Relaxed structures from a DFT study of these cases:
- butyl(dimethylamino)dimethylsilane adsorbed on amorphous HfO2 with 6.7 OH per nm²
- the reaction O-H* + SiMe2(nBu)(NMe2) → O-SiMe2(nBu)* + HNMe2 (SiMe2(nBu)(NMe2) = butyl(dimethylamino)dimethylsilane) on amorphous HfO2 with 6.7 OH per nm²
- the reaction SiMe2(nBu)(NMe2) → SiMe2(nBu)* + NMe2* (SiMe2(nBu)(NMe2) = butyl(dimethylamino)dimethylsilane) on amorphous HfO2 with 6.7 OH per nm²

They can include metastable forms and reference structures, such as a clean host or a free molecule. Learned potentials proposed many of the starting structures, and made any amorphous part.

A slab (C8H35Hf28NO63Si), relaxed in r2SCAN+rVV10 with the first 49 atoms held:
136
Lattice="11.0452 0 0 -0.3012 10.8186 0 0 0 35" pbc="T T F"
H 3.936 6.808 6
O 4.146 7.474 6.655
H 0.503 1.544 7.021
H 2.618 3.776 7.006
O 1.034 0.885 7.479
O 1.971 3.436 7.627
H 6.892 8.544 7.691
O 1.544 9.102 7.87
O 9.528 8.735 8.066
Hf 3.057 7.979 8.209
H 4.377 10.627 8.22
O 2.018 6.307 8.3
O 4.565 9.685 8.312
O 6.901 8.256 8.61
Hf -0.088 9.996 8.558
O 10.165 4.413 8.75
Hf 2.333 1.742 8.914
O 4.261 1.958 8.916
Hf 1.026 4.792 8.981
H 6.879 6.044 8.958
O 9.872 0.572 9.287
O 6.962 5.309 9.578
O 7.57 2.533 9.751
Hf 8.725 8.243 9.782
O 1.72 0.124 9.932
Hf 5.617 9.168 10.042
O 1.548 3.061 10.13
Hf 8.717 4.309 10.109
O 3.958 7.954 10.117
Hf 5.618 2.347 10.356
O 9.403 6.454 10.39
O 10.53 9.066 10.431
O 5.564 0.263 10.567
Hf 8.797 1.012 10.78
O 7.66 9.826 10.836
O 0.983 5.385 10.872
O 5.046 4.194 10.951
O 6.887 7.56 10.973
O 9.74 2.813 11.216
Hf 6.206 5.764 11.69
O 1.466 8.172 11.661
Hf 0.732 10.249 11.7
Hf -0.152 6.857 11.828
Hf 0.517 3.438 11.92
O 7.726 4.499 11.956
O 4.279 2.08 12.061
O 6.846 1.814 12.203
Hf 3.387 7.977 12.179
O 5.192 9.052 12.168
O 9.961 0.166 12.246
O 0.99 1.477 12.332
O 4.179 6.114 12.336
O 2.792 10.16 12.538
Hf 5.188 0.301 12.637
O 10.286 5.045 12.584
Hf 4.034 3.99 12.78
O 9.39 8.093 12.797
Hf 7.367 8.721 12.775
O 2.087 3.909 13.15
O 6.729 6.892 13.478
Hf 7.481 3.122 13.609
O 5.787 4.255 13.608
O 6.687 10.473 13.567
O 0.443 9.89 13.715
O 0.379 6.871 13.919
Hf 10.772 1.056 13.96
O -0.079 3.156 14.174
O 3.004 8.11 14.248
O 8.851 1.725 14.273
O 4.376 0.193 14.494
Hf 10.216 5.151 14.566
Hf 10.134 8.577 14.741
Hf 2.231 10.074 14.732
O 8.28 4.68 14.812
H 5.809 4.815 14.946
O 7.933 8.748 14.879
O 3.195 5.24 15.024
O 1.552 1.229 15.055
Hf 1.848 3.312 15.124
O 6.559 1.908 15.151
O 3.89 2.888 15.189
Hf 7.942 0.166 15.269
O 9.645 10.495 15.331
Hf 7.406 6.671 15.376
Hf 1.905 6.81 15.378
O 9.444 6.816 15.621
O 0.731 5.032 15.806
O 5.89 5.242 15.875
O 0.973 8.622 15.867
Hf 4.883 1.335 16.038
H 10.17 2.447 16.392
O 6.055 10.598 16.601
O 3.079 10.667 16.682
Hf 4.146 4.683 16.782
H 5.909 9.657 16.81
H 7.953 3.13 17.042
O 6.586 7.602 16.958
H 10.915 0.999 17.094
O 2.311 3.57 17.224
O 2.914 6.447 17.191
C 10.206 1.804 17.277
H 2.496 10.646 17.444
N 8.851 1.278 17.536
H 1.625 4.173 17.537
H 6.016 7.071 17.536
O 4.851 2.745 17.642
H 8.576 8.781 17.61
H 10.241 9.42 17.727
C 8.009 2.439 17.887
H 3.085 6.907 18.017
H 6.999 2.124 18.129
H 10.564 2.417 18.114
C 9.294 9.294 18.257
H 4.513 2.643 18.535
O 4.88 5.495 18.497
H 8.422 2.984 18.75
H 6.483 0.02 18.87
Si 8.929 0.09 18.894
H 5.618 5.057 18.928
H 4.297 9.737 18.983
H 9.48 8.627 19.105
H 4.563 8.003 19.178
H 6.959 8.551 19.668
C 4.292 8.92 19.709
C 6.925 10.715 19.659
H 0.093 0.756 19.877
H 3.27 8.811 20.08
C 10.097 0.749 20.205
H 7.064 0.711 20.377
C 6.711 9.366 20.358
H 9.838 1.762 20.524
C 5.276 9.161 20.85
H 10.035 0.107 21.088
H 7.401 9.276 21.205
H 4.967 10.032 21.438
H 5.247 8.302 21.528

A slab (C8H35Hf28NO63Si), relaxed in r2SCAN+rVV10 with the first 49 atoms held:
136
Lattice="11.0452 0 0 -0.3012 10.8186 0 0 0 35" pbc="T T F"
H 3.936 6.808 6
O 4.146 7.474 6.655
H 0.503 1.544 7.021
H 2.618 3.776 7.006
O 1.034 0.885 7.479
O 1.971 3.436 7.627
H 6.892 8.544 7.691
O 1.544 9.102 7.87
O 9.528 8.735 8.066
Hf 3.057 7.979 8.209
H 4.377 10.627 8.22
O 2.018 6.307 8.3
O 4.565 9.685 8.312
O 6.901 8.256 8.61
Hf -0.088 9.996 8.558
O 10.165 4.413 8.75
Hf 2.333 1.742 8.914
O 4.261 1.958 8.916
Hf 1.026 4.792 8.981
H 6.879 6.044 8.958
O 9.872 0.572 9.287
O 6.962 5.309 9.578
O 7.57 2.533 9.751
Hf 8.725 8.243 9.782
O 1.72 0.124 9.932
Hf 5.617 9.168 10.042
O 1.548 3.061 10.13
Hf 8.717 4.309 10.109
O 3.958 7.954 10.117
Hf 5.618 2.347 10.356
O 9.403 6.454 10.39
O 10.53 9.066 10.431
O 5.564 0.263 10.567
Hf 8.797 1.012 10.78
O 7.66 9.826 10.836
O 0.983 5.385 10.872
O 5.046 4.194 10.951
O 6.887 7.56 10.973
O 9.74 2.813 11.216
Hf 6.206 5.764 11.69
O 1.466 8.172 11.661
Hf 0.732 10.249 11.7
Hf -0.152 6.857 11.828
Hf 0.517 3.438 11.92
O 7.726 4.499 11.956
O 4.279 2.08 12.061
O 6.846 1.814 12.203
Hf 3.387 7.977 12.179
O 5.192 9.052 12.168
O 9.949 0.162 12.266
O 0.973 1.475 12.334
O 4.171 6.111 12.325
O 2.798 10.177 12.542
Hf 5.149 0.3 12.631
O 10.3 5.037 12.595
Hf 7.379 8.699 12.746
Hf 4.02 4.009 12.76
O 9.403 8.09 12.791
O 2.088 3.856 13.164
O 6.73 6.886 13.468
O 6.685 10.459 13.496
Hf 7.47 3.118 13.621
O 5.763 4.232 13.611
O 0.449 9.902 13.731
O 0.391 6.872 13.913
Hf 10.785 1.061 13.987
O -0.073 3.153 14.233
O 3.027 8.11 14.238
O 8.856 1.726 14.271
O 4.427 0.17 14.521
Hf 10.226 5.15 14.579
Hf 10.154 8.591 14.745
O 8.277 4.702 14.788
O 7.941 8.759 14.837
Hf 2.253 10.089 14.771
H 5.788 4.872 14.913
O 3.211 5.183 15.002
O 1.571 1.224 15.058
O 6.563 1.858 15.127
Hf 7.907 0.131 15.15
Hf 1.865 3.323 15.168
O 3.895 2.844 15.345
Hf 7.42 6.691 15.376
Hf 1.942 6.795 15.361
O 9.628 10.517 15.397
O 9.461 6.834 15.621
O 0.758 5.059 15.809
O 5.876 5.311 15.834
O 0.998 8.606 15.859
Hf 4.909 1.289 16.115
O 3.104 10.659 16.694
O 6.245 10.675 16.726
H 9.73 3.261 16.755
Hf 4.194 4.658 16.799
O 6.645 7.64 16.965
H 6.156 9.74 16.996
H 0.15 1.106 17.216
O 2.971 6.448 17.158
O 2.339 3.621 17.262
H 7.435 3.608 17.499
H 6.058 7.126 17.541
H 2.523 10.579 17.499
O 5.026 2.787 17.635
H 1.668 4.226 17.6
H 10.661 8.773 17.735
C 9.564 3.369 17.836
H 8.287 5.126 17.783
H 3.214 6.936 17.949
H 8.874 1.335 18.081
C 8.237 4.072 18.075
H 10.385 3.989 18.214
C -0.004 1.354 18.273
H 9.155 9.39 18.434
C 9.664 1.988 18.48
H 0.766 2.097 18.512
H 5.479 2.813 18.479
O 4.943 5.529 18.475
C 10.197 9.14 18.653
H 5.713 5.2 18.941
H 1.657 8.269 18.881
H 7.977 4.048 19.14
H 3.311 8.884 19.079
N 1.809 10.348 19.118
Si 0.066 10.64 19.272
H 4.009 0.373 19.433
H 10.189 8.324 19.381
C 2.272 8.995 19.413
H 2.675 1.529 19.484
H 9.448 2.091 19.551
C 2.973 0.517 19.765
H 2.246 8.759 20.488
H 2.963 0.434 20.862
C 10.995 0.115 21.077
H 9.913 0.137 21.23
H 0.355 1.059 21.448
H 0.044 10.131 21.706

A slab (C8H35Hf28NO63Si), relaxed in r2SCAN+rVV10 with the first 49 atoms held:
136
Lattice="11.0452 0 0 -0.3012 10.8186 0 0 0 35" pbc="T T F"
H 3.936 6.808 6
O 4.146 7.474 6.655
H 0.503 1.544 7.021
H 2.618 3.776 7.006
O 1.034 0.885 7.479
O 1.971 3.436 7.627
H 6.892 8.544 7.691
O 1.544 9.102 7.87
O 9.528 8.735 8.066
Hf 3.057 7.979 8.209
H 4.377 10.627 8.22
O 2.018 6.307 8.3
O 4.565 9.685 8.312
O 6.901 8.256 8.61
Hf -0.088 9.996 8.558
O 10.165 4.413 8.75
Hf 2.333 1.742 8.914
O 4.261 1.958 8.916
Hf 1.026 4.792 8.981
H 6.879 6.044 8.958
O 9.872 0.572 9.287
O 6.962 5.309 9.578
O 7.57 2.533 9.751
Hf 8.725 8.243 9.782
O 1.72 0.124 9.932
Hf 5.617 9.168 10.042
O 1.548 3.061 10.13
Hf 8.717 4.309 10.109
O 3.958 7.954 10.117
Hf 5.618 2.347 10.356
O 9.403 6.454 10.39
O 10.53 9.066 10.431
O 5.564 0.263 10.567
Hf 8.797 1.012 10.78
O 7.66 9.826 10.836
O 0.983 5.385 10.872
O 5.046 4.194 10.951
O 6.887 7.56 10.973
O 9.74 2.813 11.216
Hf 6.206 5.764 11.69
O 1.466 8.172 11.661
Hf 0.732 10.249 11.7
Hf -0.152 6.857 11.828
Hf 0.517 3.438 11.92
O 7.726 4.499 11.956
O 4.279 2.08 12.061
O 6.846 1.814 12.203
Hf 3.387 7.977 12.179
O 5.192 9.052 12.168
O 9.969 0.177 12.259
O 4.18 6.129 12.348
O 1 1.493 12.357
Hf 5.162 0.303 12.633
O 10.289 5.046 12.602
O 2.784 10.19 12.559
Hf 7.383 8.701 12.747
Hf 4.041 3.954 12.821
O 9.408 8.104 12.799
O 2.069 4.015 13.145
O 6.747 6.899 13.473
O 6.704 10.47 13.485
Hf 7.486 3.153 13.589
O 5.814 4.322 13.601
O 0.442 9.915 13.734
O 0.385 6.879 13.927
Hf 10.778 1.069 13.995
O -0.061 3.16 14.209
O 3.005 8.114 14.245
O 8.853 1.744 14.279
O 4.477 0.062 14.536
Hf 10.24 5.157 14.587
O 3.876 2.787 14.782
O 8.295 4.711 14.825
Hf 10.143 8.616 14.755
O 7.937 8.775 14.85
Hf 2.252 10.082 14.752
O 6.53 1.909 15.041
H 5.795 4.884 14.954
O 1.539 1.235 15.1
Hf 1.883 3.33 15.1
O 3.235 5.243 15.12
Hf 7.883 0.159 15.151
Hf 7.435 6.704 15.378
Hf 1.912 6.819 15.371
O 9.609 10.537 15.406
O 9.477 6.85 15.634
O 0.777 5.024 15.818
Hf 4.82 1.462 15.949
O 5.888 5.331 15.876
O 0.992 8.641 15.865
O 6.486 0.032 16.705
O 3.079 10.797 16.69
H 10.192 2.873 16.86
Hf 4.186 4.857 16.895
O 6.697 7.621 16.992
O 2.68 3.363 17.095
H 6.031 9.959 17.055
O 2.904 6.581 17.213
H 2.693 0.165 17.336
O 5.262 3.017 17.395
H 6.215 3.168 17.395
H 8.817 3.767 17.487
H 6.128 7.148 17.617
C 9.593 3.043 17.759
H 2.045 3.211 17.873
H 9.097 2.1 18.009
H 3.004 7.085 18.023
H -0.057 7.993 18.027
H 0.449 1.06 18.09
H 8.534 8.665 18.068
H 0.617 5.604 18.174
H 9.224 6.249 18.232
O 4.868 5.711 18.596
H 9.61 9.931 18.682
C 10.376 7.912 18.931
C 9.236 8.921 18.866
H 1.963 0.857 18.997
C 0.964 1.306 19.021
H 5.5 5.233 19.139
C 0.02 5.476 19.083
C 9.897 6.468 19.069
N 1.097 2.756 19.178
Si 10.614 3.669 19.199
H -0.005 8.147 19.773
H 8.664 8.938 19.799
H 0.428 0.833 19.856
H 0.682 5.725 19.922
H 3.018 2.64 20.023
H 9.297 6.368 19.983
C 2.038 3.066 20.259
H 2.161 4.145 20.357
C 9.682 3.321 20.784
H 8.712 3.826 20.774
H 9.489 2.253 20.917
H 1.714 2.66 21.227
H 10.224 3.679 21.663

A slab (C8H35Hf28NO63Si), relaxed in r2SCAN+rVV10 with the first 49 atoms held:
136
Lattice="11.0452 0 0 -0.3012 10.8186 0 0 0 35" pbc="T T F"
H 3.936 6.808 6
O 4.146 7.474 6.655
H 0.503 1.544 7.021
H 2.618 3.776 7.006
O 1.034 0.885 7.479
O 1.971 3.436 7.627
H 6.892 8.544 7.691
O 1.544 9.102 7.87
O 9.528 8.735 8.066
Hf 3.057 7.979 8.209
H 4.377 10.627 8.22
O 2.018 6.307 8.3
O 4.565 9.685 8.312
O 6.901 8.256 8.61
Hf -0.088 9.996 8.558
O 10.165 4.413 8.75
Hf 2.333 1.742 8.914
O 4.261 1.958 8.916
Hf 1.026 4.792 8.981
H 6.879 6.044 8.958
O 9.872 0.572 9.287
O 6.962 5.309 9.578
O 7.57 2.533 9.751
Hf 8.725 8.243 9.782
O 1.72 0.124 9.932
Hf 5.617 9.168 10.042
O 1.548 3.061 10.13
Hf 8.717 4.309 10.109
O 3.958 7.954 10.117
Hf 5.618 2.347 10.356
O 9.403 6.454 10.39
O 10.53 9.066 10.431
O 5.564 0.263 10.567
Hf 8.797 1.012 10.78
O 7.66 9.826 10.836
O 0.983 5.385 10.872
O 5.046 4.194 10.951
O 6.887 7.56 10.973
O 9.74 2.813 11.216
Hf 6.206 5.764 11.69
O 1.466 8.172 11.661
Hf 0.732 10.249 11.7
Hf -0.152 6.857 11.828
Hf 0.517 3.438 11.92
O 7.726 4.499 11.956
O 4.279 2.08 12.061
O 6.846 1.814 12.203
Hf 3.387 7.977 12.179
O 5.192 9.052 12.168
O 9.959 0.16 12.25
O 0.986 1.474 12.333
O 4.178 6.113 12.334
O 2.794 10.162 12.544
Hf 5.188 0.303 12.64
O 10.284 5.043 12.577
Hf 4.03 3.996 12.768
O 9.39 8.094 12.788
Hf 7.37 8.728 12.77
O 2.09 3.893 13.152
O 6.725 6.896 13.474
Hf 7.473 3.111 13.62
O 5.774 4.238 13.616
O 6.684 10.472 13.573
O 0.444 9.893 13.717
O 0.377 6.868 13.913
Hf 10.772 1.054 13.967
O -0.082 3.154 14.172
O 3.005 8.107 14.248
O 8.848 1.707 14.263
O 4.385 0.199 14.501
Hf 10.208 5.148 14.558
Hf 10.139 8.579 14.734
Hf 2.239 10.076 14.733
O 8.269 4.68 14.804
O 7.944 8.759 14.869
H 5.801 4.811 14.961
O 3.19 5.218 15.025
O 1.548 1.227 15.064
Hf 1.846 3.315 15.136
O 6.567 1.893 15.168
Hf 7.946 0.154 15.275
O 3.881 2.87 15.268
Hf 7.387 6.679 15.366
Hf 1.905 6.801 15.376
O 9.659 10.497 15.374
O 9.431 6.817 15.603
O 0.721 5.039 15.8
O 5.881 5.251 15.881
O 0.965 8.607 15.859
Hf 4.89 1.31 16.076
H 9.294 3.069 16.412
H 10.683 1.97 16.624
O 6.083 10.591 16.641
O 3.08 10.649 16.683
Hf 4.138 4.665 16.801
H 5.951 9.638 16.82
O 6.516 7.658 16.891
C 9.819 2.419 17.114
O 2.279 3.591 17.232
O 2.902 6.438 17.194
H 7.246 2.644 17.429
H 0.233 10.26 17.396
H 2.451 10.696 17.41
H 1.598 4.202 17.542
H 5.929 7.138 17.461
N 8.901 1.357 17.568
O 4.852 2.764 17.64
H 9.157 8.155 17.712
H 10.181 3.038 17.948
H 8.954 5.578 17.934
H 3.11 6.91 18.003
H 0.995 0.979 18.17
C 7.744 2.033 18.182
C 0.457 0.036 18.308
O 4.897 5.515 18.486
H 7.042 1.29 18.564
H 5.055 2.756 18.576
H 7.499 9.624 18.707
Si 9.739 0.355 18.818
C 9.185 8.285 18.798
H 5.7 5.195 18.903
H 8.046 2.694 19.004
C 9.146 5.751 18.996
H 10.233 5.746 19.124
H 10.247 8.313 19.069
H 0.646 10.302 19.117
C 8.487 9.596 19.179
H 7.469 7.084 19.255
C 8.544 7.07 19.461
H 8.742 4.903 19.556
H 10.229 2.365 20.251
H 8.299 9.597 20.261
C 9.815 1.364 20.402
H 8.654 7.165 20.548
H 8.842 1.471 20.886
H 10.472 0.846 21.106

A slab (C8H35Hf28NO63Si), relaxed in r2SCAN+rVV10 with the first 49 atoms held:
136
Lattice="11.0452 0 0 -0.3012 10.8186 0 0 0 35" pbc="T T F"
H 3.936 6.808 6
O 4.146 7.474 6.655
H 0.503 1.544 7.021
H 2.618 3.776 7.006
O 1.034 0.885 7.479
O 1.971 3.436 7.627
H 6.892 8.544 7.691
O 1.544 9.102 7.87
O 9.528 8.735 8.066
Hf 3.057 7.979 8.209
H 4.377 10.627 8.22
O 2.018 6.307 8.3
O 4.565 9.685 8.312
O 6.901 8.256 8.61
Hf -0.088 9.996 8.558
O 10.165 4.413 8.75
Hf 2.333 1.742 8.914
O 4.261 1.958 8.916
Hf 1.026 4.792 8.981
H 6.879 6.044 8.958
O 9.872 0.572 9.287
O 6.962 5.309 9.578
O 7.57 2.533 9.751
Hf 8.725 8.243 9.782
O 1.72 0.124 9.932
Hf 5.617 9.168 10.042
O 1.548 3.061 10.13
Hf 8.717 4.309 10.109
O 3.958 7.954 10.117
Hf 5.618 2.347 10.356
O 9.403 6.454 10.39
O 10.53 9.066 10.431
O 5.564 0.263 10.567
Hf 8.797 1.012 10.78
O 7.66 9.826 10.836
O 0.983 5.385 10.872
O 5.046 4.194 10.951
O 6.887 7.56 10.973
O 9.74 2.813 11.216
Hf 6.206 5.764 11.69
O 1.466 8.172 11.661
Hf 0.732 10.249 11.7
Hf -0.152 6.857 11.828
Hf 0.517 3.438 11.92
O 7.726 4.499 11.956
O 4.279 2.08 12.061
O 6.846 1.814 12.203
Hf 3.387 7.977 12.179
O 5.192 9.052 12.168
O 9.962 0.168 12.246
O 0.99 1.48 12.334
O 4.177 6.113 12.337
O 2.792 10.164 12.539
Hf 5.189 0.301 12.64
O 10.284 5.043 12.581
Hf 4.031 3.988 12.772
O 9.389 8.096 12.796
Hf 7.368 8.717 12.774
O 2.086 3.916 13.156
O 6.728 6.889 13.475
Hf 7.472 3.117 13.617
O 5.776 4.249 13.617
O 6.691 10.47 13.564
O 0.444 9.891 13.715
O 0.379 6.869 13.911
Hf 10.771 1.057 13.962
O -0.081 3.155 14.179
O 3.007 8.111 14.246
O 8.85 1.725 14.281
O 4.385 0.188 14.5
Hf 10.212 5.146 14.562
Hf 10.136 8.578 14.741
Hf 2.233 10.082 14.733
O 8.272 4.679 14.818
O 7.927 8.742 14.883
H 5.774 4.842 14.952
O 1.547 1.226 15.061
O 6.558 1.893 15.145
Hf 1.846 3.319 15.134
O 3.187 5.235 15.054
O 3.873 2.875 15.21
Hf 7.937 0.16 15.267
O 9.642 10.493 15.327
Hf 7.414 6.661 15.372
Hf 1.901 6.81 15.363
O 9.45 6.812 15.61
O 0.722 5.038 15.806
O 5.861 5.281 15.874
O 0.974 8.621 15.864
Hf 4.879 1.344 16.053
H 10.114 2.453 16.441
O 6.054 10.601 16.613
O 3.074 10.679 16.689
Hf 4.141 4.696 16.819
H 5.899 9.664 16.825
O 6.659 7.567 17.006
H 10.928 1.016 17.086
H 7.858 3.013 17.156
O 2.298 3.591 17.226
O 2.904 6.488 17.197
C 10.192 1.787 17.307
H 2.457 10.749 17.423
H 1.605 4.188 17.535
N 8.866 1.197 17.576
O 4.882 2.786 17.6
H 6.163 6.971 17.585
H 8.741 8.705 17.554
H 10.382 9.399 17.685
C 7.977 2.303 17.978
H 2.955 7.043 17.977
H 6.999 1.908 18.232
H 10.543 2.388 18.155
C 9.442 9.225 18.214
H 5.19 2.946 18.495
O 4.934 5.307 18.571
H 4.65 8.292 18.721
H 8.372 2.847 18.849
H 6.269 10.672 18.878
Si 8.708 10.789 18.895
H 9.652 8.54 19.041
H 4.661 5.974 19.201
H 4.229 9.905 19.251
H 7.074 8.346 19.41
C 4.359 8.879 19.599
C 7.016 10.487 19.651
H 0.145 0.696 19.901
H 3.382 8.533 19.952
C 10.148 0.643 20.225
C 6.832 9.066 20.198
H 7.137 0.403 20.446
H 9.851 1.636 20.569
C 5.414 8.774 20.696
H 7.54 8.883 21.015
H 5.398 7.765 21.124
H 9.807 10.794 21.091
H 5.159 9.457 21.514

A slab (C8H35Hf28NO63Si), relaxed in r2SCAN+rVV10 with the first 49 atoms held:
136
Lattice="11.0452 0 0 -0.3012 10.8186 0 0 0 35" pbc="T T F"
H 3.936 6.808 6
O 4.146 7.474 6.655
H 0.503 1.544 7.021
H 2.618 3.776 7.006
O 1.034 0.885 7.479
O 1.971 3.436 7.627
H 6.892 8.544 7.691
O 1.544 9.102 7.87
O 9.528 8.735 8.066
Hf 3.057 7.979 8.209
H 4.377 10.627 8.22
O 2.018 6.307 8.3
O 4.565 9.685 8.312
O 6.901 8.256 8.61
Hf -0.088 9.996 8.558
O 10.165 4.413 8.75
Hf 2.333 1.742 8.914
O 4.261 1.958 8.916
Hf 1.026 4.792 8.981
H 6.879 6.044 8.958
O 9.872 0.572 9.287
O 6.962 5.309 9.578
O 7.57 2.533 9.751
Hf 8.725 8.243 9.782
O 1.72 0.124 9.932
Hf 5.617 9.168 10.042
O 1.548 3.061 10.13
Hf 8.717 4.309 10.109
O 3.958 7.954 10.117
Hf 5.618 2.347 10.356
O 9.403 6.454 10.39
O 10.53 9.066 10.431
O 5.564 0.263 10.567
Hf 8.797 1.012 10.78
O 7.66 9.826 10.836
O 0.983 5.385 10.872
O 5.046 4.194 10.951
O 6.887 7.56 10.973
O 9.74 2.813 11.216
Hf 6.206 5.764 11.69
O 1.466 8.172 11.661
Hf 0.732 10.249 11.7
Hf -0.152 6.857 11.828
Hf 0.517 3.438 11.92
O 7.726 4.499 11.956
O 4.279 2.08 12.061
O 6.846 1.814 12.203
Hf 3.387 7.977 12.179
O 5.192 9.052 12.168
O 9.966 0.166 12.244
O 0.994 1.48 12.336
O 4.179 6.115 12.337
O 2.792 10.162 12.537
Hf 5.186 0.3 12.635
O 10.287 5.045 12.585
Hf 4.035 3.985 12.787
O 9.391 8.096 12.797
Hf 7.367 8.722 12.776
O 2.084 3.922 13.15
O 6.73 6.893 13.478
Hf 7.488 3.123 13.604
O 5.795 4.261 13.602
O 6.684 10.473 13.569
O 0.444 9.895 13.718
O 0.381 6.874 13.92
Hf 10.772 1.057 13.961
O -0.079 3.156 14.177
O 3.005 8.118 14.25
O 8.849 1.717 14.263
O 4.375 0.196 14.494
Hf 10.222 5.153 14.567
Hf 10.133 8.581 14.743
Hf 2.232 10.079 14.735
O 8.287 4.677 14.813
H 5.818 4.799 14.94
O 7.937 8.75 14.879
O 3.201 5.256 15.025
O 1.548 1.234 15.065
O 3.889 2.894 15.145
Hf 1.849 3.313 15.118
O 6.565 1.923 15.154
Hf 7.942 0.162 15.27
O 9.648 10.502 15.34
Hf 7.41 6.661 15.373
Hf 1.905 6.819 15.378
O 9.447 6.816 15.618
O 0.737 5.033 15.807
O 5.901 5.222 15.872
O 0.976 8.628 15.868
Hf 4.885 1.354 16.026
H 9.876 2.587 16.371
O 6.05 10.612 16.586
O 3.078 10.689 16.688
Hf 4.149 4.706 16.776
H 5.885 9.679 16.805
H 10.854 1.239 16.988
O 6.582 7.58 16.95
C 10.061 1.944 17.236
H 7.664 2.98 17.221
O 2.324 3.572 17.219
O 2.916 6.463 17.191
H 2.469 10.709 17.431
H 1.634 4.173 17.528
H 6.016 7.051 17.536
N 8.809 1.236 17.576
O 4.821 2.754 17.642
H 8.559 8.769 17.576
H 10.27 9.29 17.641
C 7.849 2.264 18.026
H 3.096 6.926 18.013
H 10.4 2.582 18.062
C 9.334 9.219 18.202
H 6.906 1.805 18.301
H 4.291 2.627 18.435
O 4.888 5.524 18.485
Si 9.121 0.04 18.902
H 8.233 2.818 18.896
H 5.601 5.052 18.924
H 5.553 10.528 18.897
H 9.504 8.524 19.031
H 6.395 9.01 19.034
H 0.411 0.787 19.434
H 3.449 9.25 19.426
C 6.109 9.903 19.601
H 4.321 7.748 19.765
C 10.512 0.705 19.974
C 7.361 10.644 20.069
C 3.98 8.691 20.203
H 10.285 1.687 20.398
H 7.395 0.791 20.515
C 5.167 9.492 20.727
H 10.669 0.02 20.811
H 7.815 10.072 20.893
H 3.265 8.454 20.995
H 4.817 10.387 21.256
H 5.716 8.896 21.465

A slab (C6H28Hf28O63Si), relaxed in r2SCAN+rVV10 with the first 49 atoms held:
126
Lattice="11.0452 0 0 -0.3012 10.8186 0 0 0 35" pbc="T T F"
H 3.936 6.808 6
O 4.146 7.474 6.655
H 0.503 1.544 7.021
H 2.618 3.776 7.006
O 1.034 0.885 7.479
O 1.971 3.436 7.627
H 6.892 8.544 7.691
O 1.544 9.102 7.87
O 9.528 8.735 8.066
Hf 3.057 7.979 8.209
H 4.377 10.627 8.22
O 2.018 6.307 8.3
O 4.565 9.685 8.312
O 6.901 8.256 8.61
Hf -0.088 9.996 8.558
O 10.165 4.413 8.75
Hf 2.333 1.742 8.914
O 4.261 1.958 8.916
Hf 1.026 4.792 8.981
H 6.879 6.044 8.958
O 9.872 0.572 9.287
O 6.962 5.309 9.578
O 7.57 2.533 9.751
Hf 8.725 8.243 9.782
O 1.72 0.124 9.932
Hf 5.617 9.168 10.042
O 1.548 3.061 10.13
Hf 8.717 4.309 10.109
O 3.958 7.954 10.117
Hf 5.618 2.347 10.356
O 9.403 6.454 10.39
O 10.53 9.066 10.431
O 5.564 0.263 10.567
Hf 8.797 1.012 10.78
O 7.66 9.826 10.836
O 0.983 5.385 10.872
O 5.046 4.194 10.951
O 6.887 7.56 10.973
O 9.74 2.813 11.216
Hf 6.206 5.764 11.69
O 1.466 8.172 11.661
Hf 0.732 10.249 11.7
Hf -0.152 6.857 11.828
Hf 0.517 3.438 11.92
O 7.726 4.499 11.956
O 4.279 2.08 12.061
O 6.846 1.814 12.203
Hf 3.387 7.977 12.179
O 5.192 9.052 12.168
O 9.959 0.164 12.262
O 0.982 1.48 12.34
O 4.173 6.113 12.329
O 2.797 10.177 12.548
Hf 5.15 0.3 12.635
O 10.298 5.038 12.596
Hf 7.384 8.699 12.743
Hf 4.027 4.002 12.769
O 9.407 8.092 12.787
O 2.088 3.882 13.163
O 6.732 6.886 13.466
O 6.688 10.462 13.483
Hf 7.485 3.126 13.606
O 5.778 4.246 13.6
O 0.452 9.907 13.73
O 0.392 6.873 13.918
Hf 10.79 1.064 13.991
O -0.071 3.155 14.23
O 3.02 8.113 14.244
O 8.861 1.728 14.257
O 4.424 0.168 14.531
Hf 10.228 5.152 14.58
O 8.286 4.695 14.803
Hf 10.156 8.597 14.75
O 7.945 8.765 14.827
Hf 2.251 10.087 14.76
H 5.811 4.842 14.917
O 3.216 5.21 15.023
Hf 7.913 0.129 15.134
O 1.57 1.229 15.073
O 6.566 1.88 15.105
Hf 1.863 3.325 15.16
O 3.907 2.867 15.275
Hf 7.417 6.689 15.369
Hf 1.929 6.805 15.378
O 9.63 10.521 15.394
O 9.457 6.84 15.613
O 0.757 5.048 15.812
O 5.898 5.275 15.841
O 0.994 8.621 15.861
Hf 4.926 1.345 16.09
O 3.107 10.689 16.708
O 6.224 10.666 16.659
Hf 4.191 4.674 16.795
O 6.614 7.645 16.93
H 6.122 9.733 16.933
O 2.36 3.575 17.247
O 2.924 6.431 17.188
H 10.042 3.22 17.263
H 7.632 3.541 17.29
H 2.49 10.757 17.442
H 6.018 7.138 17.506
H 1.685 4.141 17.639
O 5.02 2.77 17.68
H 8.055 1.943 17.864
H 9.178 5.547 17.915
H 3.175 6.922 17.974
C 8.095 3.009 18.128
C 9.562 3.43 18.229
O 4.974 5.629 18.407
H 10.794 5.207 18.501
C 9.749 4.898 18.585
H 5.761 5.31 18.854
H 10.078 2.801 18.965
H 6.505 0.21 19.119
H 4.749 0.138 19.243
Si 5.534 2.517 19.25
C 7.266 3.237 19.401
C 5.637 0.679 19.583
H 9.425 5.107 19.606
H 7.25 4.305 19.651
H 3.331 2.77 20.31
H 7.754 2.755 20.259
H 4.193 4.31 20.359
C 4.311 3.232 20.461
H 5.71 0.528 20.663
H 4.624 3.011 21.486
